Relaxed structures: Im-3m Na(110) on P6222 TaGe2(10-10)

8 cells of Na(110) on 3 of TaGe2(10-10), with [001] along [1-21-3]; the film is strained by +2.4% and −1.5% in the plane and +0.1% along its normal. The learned potential PET-MAD placed the film on the substrate, for up to three pairs of terminations. DFT then relaxed up to 6 Å on each side of the interface, with the rest of the substrate held and the rest of the film rigid, and the same atoms of each slab alone.

The interface (Ge54Na32Ta27), relaxed in r2SCAN+rVV10:
113
Lattice="4.9481 6.7315 0 -9.8962 6.7315 0 0 0 35.84" pbc="T T F"
Ta 0.004 2.245 6.605
Ta -4.944 8.976 6.605
Ta 0.004 8.976 6.605
Ge -5.979 4.648 6.725
Ge -1.031 4.648 6.725
Ge -8.839 6.578 6.733
Ge -3.891 6.578 6.733
Ge 1.057 6.578 6.733
Ge -5.979 11.379 6.725
Ge -2.468 2.251 7.469
Ge -7.416 8.982 7.469
Ge -2.468 8.982 7.469
Ta -3.727 4.473 8.373
Ta 1.221 4.473 8.373
Ta -6.167 6.748 8.368
Ta -1.218 6.748 8.368
Ta 3.73 6.748 8.368
Ta -3.727 11.204 8.373
Ge 0.005 2.243 9.215
Ge -4.943 8.974 9.215
Ge 0.005 8.974 9.215
Ge -6.187 4.473 9.714
Ge -1.239 4.473 9.714
Ge -8.655 6.745 9.717
Ge -3.707 6.745 9.717
Ge 1.241 6.745 9.717
Ge -6.187 11.204 9.714
Ta -2.476 2.244 10.494
Ta -7.424 8.975 10.494
Ta -2.476 8.975 10.494
Ge -3.733 4.511 11.178
Ge 1.215 4.511 11.178
Ge -6.159 6.708 11.179
Ge -1.21 6.708 11.179
Ge 3.738 6.708 11.179
Ge -3.733 11.242 11.178
Ge 0 2.244 11.887
Ge -4.948 8.975 11.887
Ge 0 8.975 11.887
Ta -6.185 4.488 12.628
Ta -1.237 4.488 12.628
Ta -8.659 6.731 12.628
Ta -3.711 6.731 12.628
Ta 1.237 6.731 12.628
Ta -6.185 11.219 12.628
Ge -2.476 2.244 13.427
Ge -7.428 8.98 13.404
Ge -2.469 8.972 13.41
Ge -3.693 4.502 14.094
Ge 1.248 4.504 14.083
Ge -6.202 6.726 14.078
Ge -1.243 6.718 14.087
Ge 3.691 6.719 14.093
Ge -3.694 11.232 14.085
Ta 0 2.243 14.733
Ta -4.946 8.977 14.711
Ta 0.002 8.981 14.741
Ge -1.29 4.443 15.536
Ge -6.228 4.462 15.496
Ge -8.604 6.768 15.494
Ge -3.656 6.773 15.522
Ge -6.242 11.175 15.501
Ge 1.276 6.775 15.564
Ge -2.472 2.231 16.298
Ge -7.42 8.96 16.274
Ge -2.462 9.008 16.254
Ta 1.16 4.474 16.826
Ta -1.182 6.737 16.843
Ta -3.8 4.501 16.886
Ta -6.117 6.706 16.854
Ta 3.819 6.685 16.884
Ta -3.8 11.27 16.885
Ge -4.911 8.961 17.543
Ge 0.03 2.213 17.649
Ge -0.05 9.001 17.698
Ge -6.385 4.563 18.424
Ge -3.429 6.72 18.443
Ge -6.391 11.064 18.42
Ge -1.561 4.672 18.494
Ge -8.411 6.752 18.458
Ge 1.754 6.356 18.584
Na -2.501 2.206 19.568
Na -2.85 9.199 19.766
Na -6.321 8.351 20.019
Na 0.898 3.81 20.124
Na -0.617 6.908 20.211
Na -4.175 4.894 20.48
Na 4.158 6.243 20.456
Na -7.568 5.453 20.976
Na -1.402 3.679 23.189
Na 1.396 6.983 23.26
Na 2.422 3.609 23.431
Na -2.495 7.03 23.364
Na -0.26 10.145 23.445
Na -3.962 10.324 23.546
Na 0.18 0.461 23.604
Na -6.024 6.974 23.648
Na -2.508 1.958 26.49
Na 1.203 1.958 26.49
Na -7.456 5.323 26.49
Na -3.745 5.323 26.49
Na -0.034 5.323 26.49
Na 3.677 5.323 26.49
Na -4.982 8.689 26.49
Na -1.271 8.689 26.49
Na -0.034 0.279 29.447
Na -4.982 3.645 29.447
Na -1.271 3.645 29.447
Na 2.44 3.645 29.447
Na -6.219 7.01 29.447
Na -2.508 7.01 29.447
Na 1.203 7.01 29.447
Na -3.745 10.376 29.447

The strained slab of Im-3m Na(110) alone (Na32), relaxed in r2SCAN+rVV10:
32
Lattice="4.9481 6.7315 0 -9.8962 6.7315 0 0 0 22.4" pbc="T T F"
Na -2.529 1.985 6.717
Na 1.181 1.971 6.71
Na -7.487 5.335 6.709
Na -3.778 5.345 6.717
Na -0.068 5.333 6.706
Na 3.646 5.345 6.712
Na -5.006 8.71 6.705
Na -1.294 8.701 6.712
Na -0.072 0.302 9.68
Na -5.017 3.657 9.681
Na -1.304 3.671 9.686
Na 2.409 3.657 9.679
Na -6.255 7.023 9.675
Na -2.546 7.034 9.682
Na 1.169 7.021 9.674
Na -3.785 10.397 9.678
Na -2.526 1.962 12.65
Na 1.185 1.962 12.65
Na -7.474 5.327 12.65
Na -3.763 5.327 12.65
Na -0.052 5.327 12.65
Na 3.659 5.327 12.65
Na -5 8.693 12.65
Na -1.289 8.693 12.65
Na -0.051 0.283 15.607
Na -4.999 3.648 15.607
Na -1.288 3.648 15.607
Na 2.423 3.648 15.607
Na -6.237 7.014 15.607
Na -2.526 7.014 15.607
Na 1.186 7.014 15.607
Na -3.762 10.38 15.607

The interface (Ge54Na32Ta27), relaxed in r2SCAN+rVV10:
113
Lattice="4.9481 6.7315 0 -9.8962 6.7315 0 0 0 35.84" pbc="T T F"
Ge -5.932 4.441 6.624
Ge -0.984 4.441 6.624
Ge -8.902 6.792 6.635
Ge -3.954 6.792 6.635
Ge 0.995 6.792 6.635
Ge -5.932 11.172 6.624
Ge -2.463 2.247 7.277
Ge -7.412 8.978 7.277
Ge -2.463 8.978 7.277
Ta -3.638 4.469 8.091
Ta 1.31 4.469 8.091
Ta -6.256 6.752 8.093
Ta -1.308 6.752 8.093
Ta 3.64 6.752 8.093
Ta -3.638 11.201 8.091
Ge 0.008 2.243 8.539
Ge -4.94 8.974 8.539
Ge 0.008 8.974 8.539
Ge -6.148 4.451 9.438
Ge -1.2 4.451 9.438
Ge -8.696 6.761 9.444
Ge -3.748 6.761 9.444
Ge 1.2 6.761 9.444
Ge -6.148 11.183 9.438
Ta -2.475 2.242 10.219
Ta -7.423 8.973 10.219
Ta -2.475 8.973 10.219
Ge -3.732 4.497 10.857
Ge 1.216 4.497 10.857
Ge -6.16 6.718 10.858
Ge -1.212 6.718 10.858
Ge 3.736 6.718 10.858
Ge -3.732 11.229 10.857
Ge -0.001 2.243 11.522
Ge -4.949 8.975 11.522
Ge -0.001 8.975 11.522
Ta -6.185 4.488 12.314
Ta -1.237 4.488 12.314
Ta -8.659 6.731 12.314
Ta -3.711 6.731 12.314
Ta 1.237 6.731 12.314
Ta -6.185 11.219 12.314
Ge -2.474 2.244 13.054
Ge -7.422 8.975 13.054
Ge -2.474 8.975 13.054
Ge -3.685 4.511 13.761
Ge 1.263 4.514 13.758
Ge -6.211 6.712 13.76
Ge -1.257 6.712 13.75
Ge 3.691 6.702 13.76
Ge -3.689 11.243 13.76
Ta 0 2.243 14.389
Ta -4.954 8.976 14.421
Ta 0.006 8.977 14.425
Ge -6.199 4.478 15.21
Ge -1.248 4.465 15.189
Ge -3.7 6.748 15.224
Ge 1.269 6.749 15.207
Ge -8.651 6.758 15.212
Ge -6.197 11.201 15.23
Ge -2.473 8.974 15.736
Ge -2.435 2.232 15.756
Ge -7.458 8.994 15.757
Ta -1.208 6.771 16.528
Ta -3.667 4.46 16.596
Ta 1.204 4.479 16.584
Ta 3.724 6.742 16.59
Ta -6.224 6.768 16.591
Ta -3.697 11.187 16.559
Ge -4.928 8.974 17.538
Ge -0.026 9.006 17.499
Ge 0.002 2.217 17.694
Ge -1.347 4.617 18.126
Ge -6.417 4.638 18.175
Ge 3.364 4.596 18.226
Ge -8.495 6.564 18.186
Ge -3.323 6.565 18.189
Ge 1.526 6.641 18.192
Ta -2.532 2.345 18.392
Ta -7.375 8.875 18.394
Ta -2.476 9 18.377
Na 3.837 6.993 20.225
Na -0.404 7.277 20.229
Na 0.793 4.061 20.26
Na -4.564 10.725 20.261
Na -4.873 7.454 20.369
Na -2.763 4.734 20.741
Na -1.007 10.551 20.935
Na -7.894 7.1 21.13
Na -2.591 8.554 23.175
Na 1.326 8.854 23.201
Na 2.575 5.546 23.416
Na -0.027 2.075 23.503
Na -6.213 9 23.482
Na -1.039 5.461 23.715
Na -4.912 5.572 23.758
Na -3.667 11.969 23.795
Na -2.4 3.752 26.599
Na 1.311 3.752 26.599
Na -7.348 7.118 26.599
Na -3.637 7.118 26.599
Na 0.074 7.118 26.599
Na 3.785 7.118 26.599
Na -4.874 10.484 26.599
Na -1.163 10.483 26.599
Na 0.074 2.073 29.556
Na -4.874 5.439 29.556
Na -1.163 5.439 29.556
Na 2.548 5.439 29.556
Na -6.111 8.805 29.556
Na -2.4 8.805 29.556
Na 1.311 8.805 29.556
Na -3.637 12.17 29.556
